Relaxed structures from a DFT study of these cases:
- an N dangling bond (backed by two Si) with added H near the interface of Si3N4 on Si(001)
- an N dangling bond (backed by two Si) near the interface of Si3N4 on Si(001)

They can include metastable forms and reference structures, such as a clean host or a free molecule. Learned potentials proposed many of the starting structures, and made any amorphous part.

A periodic cell (H17N72Si163, charge -1), relaxed in r2SCAN:
252
Lattice="11.5491 0 0 0 11.5491 0 0.5542 0.4135 28.1478" pbc="T T T"
N 6.854 3.52 0.032
Si 6.554 8.943 0.02
N 11.4 5.012 0.094
N 6.555 10.631 0.122
H 0.07 5.993 0.222
N 4.026 3.923 0.47
N 4.154 0.223 0.574
Si 9.714 0.446 0.785
Si 9.914 4.545 0.965
Si 9.71 8.463 0.952
Si 2.466 3.448 1.137
Si 5.63 3.79 1.21
Si 2.546 11.512 1.231
Si 2.809 7.716 1.32
Si 5.644 11.406 1.405
Si 5.205 7.831 1.534
Si 9.961 2.358 2.207
Si 2.114 5.655 2.335
Si 9.76 6.381 2.362
Si 5.874 5.804 2.499
Si 9.626 10.195 2.474
Si 5.986 1.909 2.573
Si 2.159 9.629 2.57
Si 2.258 1.797 2.701
Si 5.71 9.67 2.923
Si 8.031 2.155 3.718
Si 0.173 6.05 3.691
Si 0.191 2.141 3.783
Si 7.866 6.044 3.761
Si 0.092 9.876 3.76
Si 3.956 5.767 3.88
Si 7.82 9.841 3.945
Si 4.138 1.925 4.05
Si 3.835 9.729 4.215
Si 0.175 4.104 5.103
Si 7.922 4.074 5.109
Si 0.16 7.919 5.135
Si 0.157 0.216 5.188
Si 7.887 0.263 5.219
Si 7.846 7.879 5.234
Si 4.039 3.923 5.295
Si 3.942 7.694 5.313
Si 3.997 0.117 5.489
Si 9.821 4.056 6.511
Si 9.803 7.855 6.547
Si 9.802 0.174 6.596
Si 2.055 4.027 6.557
Si 6.013 4.027 6.554
Si 2.014 7.843 6.608
Si 5.924 7.833 6.594
Si 2.005 0.198 6.684
Si 6.006 0.181 6.679
Si 9.806 2.148 7.911
Si 9.807 5.946 7.932
Si 9.8 9.764 7.947
Si 5.971 2.144 7.974
Si 2.032 2.15 7.981
Si 2.048 5.928 7.954
Si 5.962 5.928 7.954
Si 2.061 9.763 7.971
Si 5.966 9.751 7.969
Si 7.904 2.148 9.311
Si 11.681 2.149 9.345
Si 4.002 2.153 9.29
Si 7.881 5.946 9.307
Si 11.706 5.93 9.334
Si 4.003 5.954 9.281
Si 7.878 9.736 9.335
Si 11.71 9.742 9.349
Si 4.014 9.772 9.301
Si 4.013 0.184 10.59
Si 7.887 0.182 10.597
Si 11.712 0.174 10.623
Si 3.994 4.069 10.677
Si 7.876 4.065 10.71
Si 11.711 4.06 10.739
Si 4.01 7.844 10.695
Si 7.868 7.816 10.736
Si 11.722 7.815 10.744
Si 5.947 0.223 11.917
Si 2.101 0.203 11.954
Si 5.91 4.085 12.039
Si 9.793 11.671 11.962
Si 2.108 4.08 12.095
Si 9.792 4.072 12.087
Si 2.116 7.83 12.12
Si 5.914 7.827 12.097
Si 9.792 7.782 12.106
Si 5.88 2.127 13.308
Si 9.803 2.059 13.261
Si 2.073 9.855 13.329
Si 5.976 9.87 13.271
Si 2.145 2.102 13.35
Si 9.792 9.758 13.351
Si 2.139 5.931 13.602
Si 5.88 5.912 13.558
Si 9.8 5.917 13.592
Si 7.852 2.024 14.524
Si 11.725 2.023 14.587
Si 4.049 10.022 14.569
Si 7.86 9.739 14.675
Si 11.704 9.779 14.71
Si 4.027 2.195 14.789
Si 7.809 5.847 14.921
Si 11.76 5.926 14.987
Si 4.027 5.926 15.116
Si 7.852 11.723 15.917
Si 4.124 8.223 15.971
Si 11.638 11.727 16.015
Si 4.016 0.281 16.123
Si 7.875 3.742 16.076
Si 11.724 3.789 16.092
Si 7.776 7.869 16.148
Si 11.835 7.982 16.244
Si 4.005 3.805 16.577
H 9.61 9.79 17.111
Si 9.682 0.676 17.285
Si 9.806 3.153 17.282
Si 9.742 8.307 17.319
Si 2.36 8.679 17.39
Si 6.036 11.707 17.387
Si 1.991 11.785 17.392
Si 5.91 8.532 17.465
Si 6.187 3.221 17.65
Si 1.816 3.303 17.729
N 6.085 10.137 18.172
N 2.105 10.247 18.244
N 1.636 1.636 18.471
N 6.291 1.552 18.453
N 2.78 7.409 18.51
N 5.653 7.385 18.737
N 9.823 3.996 18.863
N 6.668 4.337 18.942
N 1.351 4.515 18.93
H 6.422 6.739 18.889
H 11.599 7.176 18.878
H 6.808 10.101 18.902
N 4.033 5.09 19.424
Si 4.181 6.826 19.402
N 11.132 9.887 19.427
Si 9.929 11.151 19.406
Si 1.369 7.325 19.521
Si 9.816 8.718 19.631
Si 8.248 4.076 19.676
Si 11.347 4.246 19.761
Si 1.243 10.142 19.791
Si 0.793 1.362 20.048
N 8.748 10.089 20.129
N 10.678 0.877 20.201
Si 6.436 1.688 20.221
Si 5.387 4.304 20.189
Si 2.485 4.885 20.258
H 10.058 1.654 20.403
N 1.681 8.726 20.499
N 7.843 2.622 20.607
N 5.122 2.706 20.696
N 0.524 2.919 20.653
N 1.754 6.322 20.795
N 1.599 11.53 20.799
H 3.999 10.234 20.871
N 9.254 7.753 20.958
H 6.127 8.657 21.04
N 8.431 5.051 21.083
N 4.154 7.167 21.172
N 10.972 5.055 21.269
N 6.003 0.561 21.503
Si 2.568 7.721 21.525
H 6.546 5.787 21.615
Si 8.355 9.209 21.615
N 5.793 5.111 21.661
Si 9.641 6.18 21.714
N 6.623 9.22 21.73
N 3.108 4.368 21.805
N 3.995 10.396 21.879
Si 11.26 3.478 22.04
Si 8.32 3.596 21.99
Si 4.89 1.792 22.151
Si 4.294 5.711 22.211
Si 2.655 11.463 22.233
Si 5.703 10.567 22.286
N 3.176 1.571 22.354
N 9.796 2.767 22.376
Si 2.514 3.105 22.832
H 11.059 11.389 22.81
N 11.265 7.863 22.964
N 2.424 8.049 23.107
N 0.83 3.028 23.212
N 8.953 9.527 23.241
N 9.202 6.404 23.406
N 7.988 3.785 23.701
N 5.441 2.026 23.814
Si 1.022 7.429 23.835
Si 9.885 8.054 23.804
N 2.102 10.83 23.803
N 10.89 11.508 23.808
N 8.221 0.925 23.851
Si 9.106 2.393 23.891
N 4.228 5.937 23.918
N 6.04 10.816 24.001
N 1.384 5.786 24.054
Si 9.227 11.052 24.164
H 4.421 7.913 24.255
Si 2.636 9.211 24.304
Si 6.588 0.872 24.438
N 3.086 3.524 24.373
H 0.597 5.261 24.404
Si 8.37 5.314 24.465
Si 2.817 5.206 24.734
N 4.28 8.812 24.707
Si 11.983 2.73 24.832
Si 0.798 11.519 24.765
N 7.028 6.281 24.912
Si 5.485 5.629 25.03
N 10.275 2.494 25.066
Si 4.465 2.789 25.065
N 1.371 8.413 25.283
Si 5.538 9.761 25.28
N 1.289 1.471 25.53
N 10.093 8.39 25.557
N 5.235 4.125 25.803
N 11.942 4.072 25.891
N 8.804 10.831 25.854
N 9.1 4.867 26.005
N 11.896 10.699 26.147
N 6.575 1.002 26.186
Si 10.302 3.715 26.234
Si 11.654 9.016 26.235
N 3.921 1.722 26.313
N 6.975 8.829 26.288
Si 8.819 9.214 26.339
N 2.808 5.326 26.484
Si 6.758 7.063 26.453
N 4.754 10.57 26.533
N 5.18 6.51 26.59
Si 2.3 1.705 26.93
Si 5.036 0.628 26.995
H 4.002 10.05 26.964
Si 8.002 11.928 27.022
Si 1.409 4.565 27.144
Si 4.43 5.051 27.072
H 10.262 3.256 27.623
Si 8.575 5.071 27.668
N 7.782 6.571 27.702
Si 12.001 11.053 27.817
N 9.028 1.321 27.902
N 2.046 3.171 27.934
H 2.976 8.317 28.04
N 11.604 9.232 28.023
N 2.036 11.873 27.994
H 7.745 2.965 28.119
H 8.386 7.301 28.071
N 8.836 8.993 28.058

A periodic cell (H17N72Si163, charge +1), relaxed in r2SCAN:
252
Lattice="11.5491 0 0 0 11.5491 0 0.5542 0.4135 28.1478" pbc="T T T"
H 7.233 2.578 0.003
N 6.887 3.546 0.047
N 11.429 5.033 0.078
Si 6.508 8.966 0.071
N 6.51 10.657 0.109
H 0.158 5.984 0.291
N 4.073 3.934 0.455
N 4.137 0.215 0.576
Si 9.692 0.47 0.811
Si 9.969 4.559 1.006
Si 9.68 8.485 0.997
Si 2.512 3.462 1.148
Si 5.661 3.805 1.233
Si 2.795 7.728 1.336
Si 2.533 11.522 1.253
Si 5.624 11.428 1.425
Si 5.184 7.828 1.561
Si 9.977 2.371 2.239
Si 2.131 5.662 2.349
Si 9.77 6.4 2.384
Si 5.889 5.813 2.523
Si 9.617 10.222 2.5
Si 5.994 1.922 2.592
Si 2.15 9.64 2.586
Si 2.274 1.813 2.713
Si 5.709 9.684 2.934
Si 8.038 2.165 3.738
Si 0.189 6.061 3.708
Si 0.21 2.152 3.801
Si 7.877 6.052 3.782
Si 0.09 9.89 3.777
Si 3.965 5.774 3.897
Si 7.814 9.857 3.966
Si 4.147 1.933 4.069
Si 3.832 9.736 4.226
Si 0.178 4.114 5.117
Si 7.926 4.082 5.126
Si 0.165 7.931 5.148
Si 0.165 0.228 5.204
Si 7.889 0.276 5.239
Si 7.853 7.891 5.247
Si 4.043 3.93 5.31
Si 3.947 7.703 5.324
Si 4.003 0.122 5.501
Si 9.825 4.062 6.524
Si 9.808 0.182 6.608
Si 2.058 4.036 6.569
Si 6.016 4.035 6.567
Si 5.929 7.84 6.602
Si 2.018 7.85 6.618
Si 9.808 7.862 6.559
Si 2.011 0.203 6.696
Si 6.008 0.189 6.694
Si 9.809 2.154 7.921
Si 9.809 5.952 7.941
Si 2.033 2.156 7.989
Si 5.972 2.151 7.985
Si 2.049 5.936 7.963
Si 5.964 5.935 7.962
Si 2.065 9.769 7.98
Si 5.97 9.756 7.977
Si 9.805 9.77 7.955
Si 4.003 2.158 9.295
Si 7.906 2.152 9.318
Si 7.883 5.95 9.313
Si 11.707 5.934 9.341
Si 4.004 5.96 9.285
Si 7.882 9.739 9.34
Si 4.017 9.775 9.307
Si 11.682 2.152 9.353
Si 11.714 9.746 9.356
Si 4.013 0.187 10.592
Si 7.887 0.183 10.599
Si 11.712 0.175 10.629
Si 3.993 4.073 10.677
Si 7.877 4.068 10.713
Si 11.711 4.063 10.744
Si 4.011 7.847 10.697
Si 7.869 7.819 10.739
Si 11.723 7.819 10.749
Si 5.947 0.224 11.915
Si 2.102 0.204 11.955
Si 5.909 4.087 12.036
Si 9.791 11.669 11.964
Si 2.108 4.082 12.094
Si 9.791 4.072 12.09
Si 2.118 7.832 12.12
Si 5.914 7.829 12.096
Si 9.792 7.783 12.106
Si 2.144 2.104 13.347
Si 5.879 2.128 13.302
Si 9.8 2.057 13.26
Si 2.076 9.856 13.327
Si 5.973 9.871 13.268
Si 9.787 9.756 13.352
Si 2.14 5.931 13.597
Si 5.877 5.911 13.551
Si 9.798 5.918 13.591
Si 7.847 2.022 14.52
Si 11.723 2.019 14.581
Si 4.05 10.018 14.57
Si 7.851 9.735 14.674
Si 11.705 9.779 14.7
Si 4.026 2.188 14.78
Si 7.803 5.848 14.912
Si 11.761 5.923 14.978
Si 4.026 5.922 15.108
Si 7.84 11.72 15.912
Si 4.128 8.214 15.969
Si 11.644 11.722 16.008
Si 4.018 0.279 16.12
Si 7.866 3.747 16.065
Si 11.719 3.787 16.082
Si 7.748 7.862 16.147
Si 11.839 7.978 16.228
Si 4.001 3.799 16.558
H 9.598 9.793 17.107
Si 9.679 0.693 17.253
Si 9.795 3.159 17.265
Si 9.732 8.303 17.27
Si 2.362 8.674 17.378
Si 6.029 11.703 17.387
Si 1.997 11.773 17.385
Si 5.897 8.531 17.485
Si 6.179 3.221 17.633
Si 1.816 3.284 17.703
N 6.073 10.138 18.187
N 2.123 10.235 18.247
N 1.634 1.623 18.471
N 6.296 1.556 18.456
N 2.772 7.41 18.52
H 6.364 6.675 18.829
H 11.566 7.128 18.83
N 5.651 7.401 18.794
N 9.809 3.991 18.871
N 6.659 4.341 18.942
N 1.348 4.493 18.913
H 6.821 10.104 18.891
N 4.025 5.104 19.44
Si 4.161 6.841 19.421
N 11.126 9.913 19.386
Si 9.927 11.179 19.358
Si 1.336 7.291 19.47
Si 9.836 8.735 19.561
Si 8.231 4.076 19.666
Si 11.348 4.221 19.733
Si 1.235 10.129 19.762
Si 0.791 1.348 20.032
N 8.749 10.091 20.082
N 10.67 0.872 20.216
Si 6.427 1.689 20.209
Si 5.379 4.305 20.18
Si 2.473 4.863 20.242
H 10.057 1.664 20.373
N 1.581 8.688 20.49
N 7.828 2.641 20.632
N 0.525 2.909 20.65
N 5.118 2.708 20.701
N 1.698 6.286 20.762
N 1.587 11.509 20.792
H 3.971 10.181 20.868
N 9.332 7.786 20.956
H 6.169 8.675 20.988
N 8.407 5.077 21.092
N 10.967 5.046 21.245
N 4.079 7.176 21.217
N 5.991 0.544 21.483
Si 2.464 7.671 21.507
Si 8.364 9.239 21.541
N 5.785 5.124 21.65
H 6.506 5.831 21.578
Si 9.655 6.171 21.579
N 6.643 9.208 21.718
N 3.091 4.365 21.806
N 3.976 10.359 21.874
Si 11.276 3.469 22.034
Si 8.324 3.607 21.994
Si 4.889 1.777 22.139
Si 4.277 5.703 22.198
Si 2.643 11.448 22.209
Si 5.69 10.554 22.262
N 3.176 1.547 22.352
N 9.801 2.788 22.389
Si 2.525 3.087 22.829
H 11.038 11.504 22.814
N 2.125 8.033 23.075
N 0.838 3.017 23.216
N 8.986 9.603 23.192
N 10.961 7.283 23.255
N 9.496 6.476 23.404
N 8.034 3.824 23.722
N 8.212 0.958 23.845
N 5.46 2.011 23.794
N 2.057 10.811 23.784
N 10.891 11.529 23.824
Si 9.13 2.406 23.904
N 4.267 5.943 23.909
Si 9.746 8.25 23.91
Si 0.985 7.224 24.006
N 6.021 10.791 23.984
N 1.44 5.647 24.114
Si 9.23 11.138 24.198
H 4.321 7.863 24.276
Si 2.52 9.189 24.261
Si 6.575 0.851 24.433
N 3.135 3.489 24.36
H 0.725 5.097 24.591
Si 8.464 5.248 24.581
N 4.169 8.802 24.644
Si 12.004 2.717 24.838
Si 2.921 5.148 24.756
N 7.147 6.299 24.834
Si 0.806 11.531 24.78
Si 5.575 5.615 24.978
N 10.293 2.484 25.085
Si 4.507 2.759 25.062
Si 5.448 9.748 25.246
N 1.244 8.37 25.287
N 1.317 1.466 25.531
N 10.018 8.468 25.589
N 5.296 4.118 25.758
N 11.976 4.043 25.923
N 8.791 10.885 25.862
N 9.181 4.845 26.071
N 6.555 1.003 26.172
N 11.905 10.702 26.156
N 3.938 1.724 26.317
Si 10.352 3.654 26.308
N 6.955 8.847 26.266
Si 11.607 9.044 26.299
Si 6.828 7.086 26.423
Si 8.748 9.291 26.394
N 2.873 5.31 26.487
N 5.271 6.489 26.515
N 4.701 10.565 26.507
Si 2.322 1.709 26.947
Si 7.971 0.421 27.043
Si 5.03 0.61 27.008
H 3.966 10.052 26.976
Si 4.506 5.04 27.054
Si 1.459 4.565 27.167
H 10.334 3.21 27.693
Si 8.628 5.09 27.737
N 7.855 6.597 27.661
Si 11.986 11.09 27.837
N 9.006 1.351 27.916
N 2.086 3.173 27.946
H 2.976 8.322 28.048
N 11.561 9.258 28.046
N 2.028 11.883 28.004
H 8.407 7.341 28.078
N 8.797 9.041 28.091

A periodic cell (H17N72Si163, charge +1), relaxed in HSE06:
252
Lattice="11.5491 0 0 0 11.5491 0 0.5542 0.4135 28.1478" pbc="T T T"
H 7.243 2.582 0.01
N 6.898 3.549 0.053
N 11.441 5.012 0.098
Si 6.493 8.96 0.059
N 6.489 10.651 0.103
H 0.145 5.975 0.28
N 4.081 3.94 0.456
N 4.129 0.215 0.577
Si 9.681 0.465 0.816
Si 9.973 4.552 1.01
Si 9.672 8.49 0.992
Si 2.524 3.464 1.147
Si 5.667 3.808 1.232
Si 2.527 11.523 1.253
Si 2.799 7.726 1.359
Si 5.614 11.424 1.424
Si 5.185 7.827 1.576
Si 9.973 2.366 2.24
Si 2.135 5.656 2.353
Si 9.774 6.399 2.382
Si 5.892 5.811 2.528
Si 9.618 10.222 2.503
Si 5.991 1.92 2.589
Si 2.154 9.645 2.595
Si 2.276 1.815 2.714
Si 5.709 9.685 2.939
Si 8.035 2.161 3.738
Si 0.191 6.059 3.708
Si 0.209 2.152 3.8
Si 7.881 6.052 3.784
Si 0.092 9.889 3.781
Si 3.968 5.773 3.898
Si 7.815 9.858 3.969
Si 4.148 1.933 4.071
Si 3.834 9.74 4.233
Si 0.177 4.114 5.118
Si 7.927 4.08 5.126
Si 0.168 7.929 5.148
Si 0.166 0.228 5.205
Si 7.891 0.276 5.242
Si 7.855 7.89 5.248
Si 4.045 3.93 5.313
Si 3.949 7.702 5.323
Si 4.005 0.125 5.507
Si 9.825 4.06 6.525
Si 9.81 0.182 6.61
Si 2.058 4.035 6.569
Si 6.018 4.034 6.568
Si 2.021 7.85 6.618
Si 5.93 7.84 6.602
Si 9.811 7.86 6.559
Si 2.011 0.205 6.698
Si 6.012 0.189 6.697
Si 9.81 2.153 7.923
Si 9.81 5.951 7.941
Si 2.034 2.157 7.991
Si 5.975 2.151 7.987
Si 2.05 5.935 7.963
Si 5.966 5.934 7.962
Si 2.066 9.769 7.98
Si 5.972 9.755 7.978
Si 9.807 9.769 7.956
Si 4.004 2.157 9.296
Si 7.907 2.152 9.319
Si 7.885 5.949 9.313
Si 11.708 5.934 9.341
Si 4.006 5.959 9.284
Si 7.884 9.737 9.341
Si 4.019 9.774 9.306
Si 11.683 2.152 9.355
Si 11.716 9.745 9.356
Si 4.015 0.186 10.591
Si 7.889 0.183 10.598
Si 11.713 0.174 10.628
Si 3.995 4.073 10.677
Si 7.879 4.068 10.714
Si 11.712 4.063 10.744
Si 4.013 7.846 10.697
Si 7.87 7.818 10.74
Si 11.725 7.818 10.75
Si 5.948 0.222 11.915
Si 2.104 0.203 11.953
Si 5.911 4.086 12.036
Si 9.792 11.668 11.964
Si 2.11 4.081 12.092
Si 9.793 4.073 12.091
Si 2.119 7.83 12.12
Si 5.915 7.827 12.097
Si 9.792 7.782 12.108
Si 2.145 2.102 13.344
Si 5.88 2.126 13.301
Si 9.801 2.057 13.259
Si 2.077 9.855 13.325
Si 5.976 9.87 13.269
Si 9.787 9.756 13.353
Si 2.141 5.929 13.596
Si 5.879 5.91 13.553
Si 9.798 5.918 13.593
Si 7.849 2.023 14.519
Si 11.724 2.02 14.579
Si 4.052 10.016 14.568
Si 7.853 9.735 14.678
Si 11.706 9.778 14.698
Si 4.027 2.185 14.777
Si 7.805 5.847 14.916
Si 11.762 5.922 14.978
Si 4.027 5.915 15.108
Si 7.841 11.724 15.913
Si 4.128 8.209 15.965
Si 11.648 11.722 16.003
Si 4.02 0.277 16.118
Si 7.863 3.743 16.069
Si 11.718 3.785 16.082
Si 7.752 7.863 16.15
Si 11.842 7.98 16.226
Si 4 3.793 16.555
H 9.608 9.811 17.104
Si 9.685 0.691 17.246
Si 9.795 3.153 17.266
Si 9.739 8.318 17.267
Si 2.361 8.675 17.373
Si 6.03 11.705 17.387
Si 1.998 11.773 17.38
Si 5.893 8.532 17.482
Si 6.175 3.213 17.638
Si 1.815 3.279 17.702
N 6.081 10.138 18.177
N 2.125 10.235 18.238
N 1.635 1.621 18.465
N 6.291 1.555 18.46
N 2.771 7.407 18.51
H 6.354 6.684 18.833
H 11.568 7.144 18.81
N 5.64 7.403 18.79
N 9.806 3.982 18.871
N 6.654 4.333 18.942
N 1.345 4.485 18.914
H 6.831 10.103 18.874
Si 9.942 11.172 19.347
N 4.021 5.101 19.436
Si 4.153 6.839 19.42
N 11.138 9.907 19.377
Si 1.338 7.293 19.458
Si 9.85 8.733 19.564
Si 8.227 4.07 19.664
Si 11.346 4.212 19.731
Si 1.245 10.129 19.754
Si 0.798 1.344 20.024
N 8.769 10.086 20.079
N 10.682 0.866 20.202
Si 6.421 1.698 20.212
Si 5.374 4.304 20.18
Si 2.47 4.865 20.238
H 10.07 1.653 20.377
N 1.59 8.685 20.478
N 7.823 2.646 20.636
N 0.524 2.904 20.648
N 5.113 2.71 20.708
N 1.689 6.286 20.752
N 1.598 11.507 20.783
H 3.969 10.175 20.882
N 9.347 7.789 20.964
H 6.181 8.689 20.99
N 8.404 5.078 21.085
N 10.963 5.038 21.242
N 4.069 7.17 21.213
N 5.991 0.554 21.488
Si 2.455 7.664 21.503
Si 8.377 9.245 21.539
N 5.78 5.127 21.643
H 6.504 5.828 21.57
Si 9.652 6.165 21.573
N 6.656 9.228 21.713
N 3.088 4.367 21.802
N 3.982 10.369 21.883
Si 11.274 3.464 22.03
Si 8.329 3.611 21.992
Si 4.886 1.778 22.144
Si 4.272 5.699 22.192
Si 2.644 11.452 22.208
Si 5.695 10.565 22.265
N 3.174 1.55 22.352
N 9.8 2.78 22.382
Si 2.522 3.09 22.826
H 11.025 11.52 22.825
N 2.105 8.029 23.068
N 0.837 3.027 23.215
N 8.994 9.613 23.189
N 10.926 7.24 23.307
N 9.526 6.475 23.399
N 8.05 3.836 23.717
N 5.456 2.007 23.798
N 2.043 10.814 23.774
N 10.882 11.543 23.832
N 8.21 0.968 23.859
Si 9.133 2.413 23.904
N 4.272 5.939 23.904
Si 9.745 8.266 23.913
Si 0.971 7.218 24.005
N 6.024 10.79 23.988
N 1.448 5.649 24.129
Si 2.501 9.191 24.248
Si 9.226 11.146 24.208
H 4.304 7.869 24.285
Si 6.572 0.851 24.44
N 3.133 3.485 24.359
H 0.74 5.096 24.609
Si 8.479 5.261 24.576
N 4.152 8.812 24.642
Si 12.011 2.725 24.838
Si 2.931 5.144 24.759
N 7.151 6.296 24.837
Si 0.802 11.538 24.779
Si 5.577 5.612 24.975
N 10.3 2.503 25.08
Si 4.503 2.754 25.065
Si 5.437 9.751 25.246
N 1.222 8.38 25.271
N 1.317 1.469 25.531
N 10.005 8.481 25.59
N 5.288 4.117 25.753
N 11.983 4.042 25.931
N 8.777 10.887 25.865
N 9.192 4.861 26.069
N 6.548 1.003 26.176
N 11.902 10.71 26.154
N 3.937 1.717 26.318
Si 10.357 3.665 26.308
N 6.946 8.845 26.272
Si 11.595 9.056 26.291
Si 6.829 7.081 26.421
Si 8.736 9.297 26.398
N 2.877 5.306 26.491
N 5.272 6.483 26.508
N 4.698 10.56 26.512
Si 7.959 0.418 27.049
Si 5.029 0.604 27.012
Si 2.323 1.707 26.95
H 3.954 10.053 26.969
Si 4.509 5.036 27.052
Si 1.468 4.557 27.174
H 10.312 3.199 27.69
Si 8.632 5.094 27.735
N 7.851 6.598 27.664
Si 11.976 11.093 27.835
N 8.993 1.34 27.928
N 2.1 3.169 27.95
N 11.546 9.27 28.036
N 2.018 11.885 28.009
H 8.402 7.346 28.073
H 2.983 8.322 28.073
N 8.784 9.041 28.092
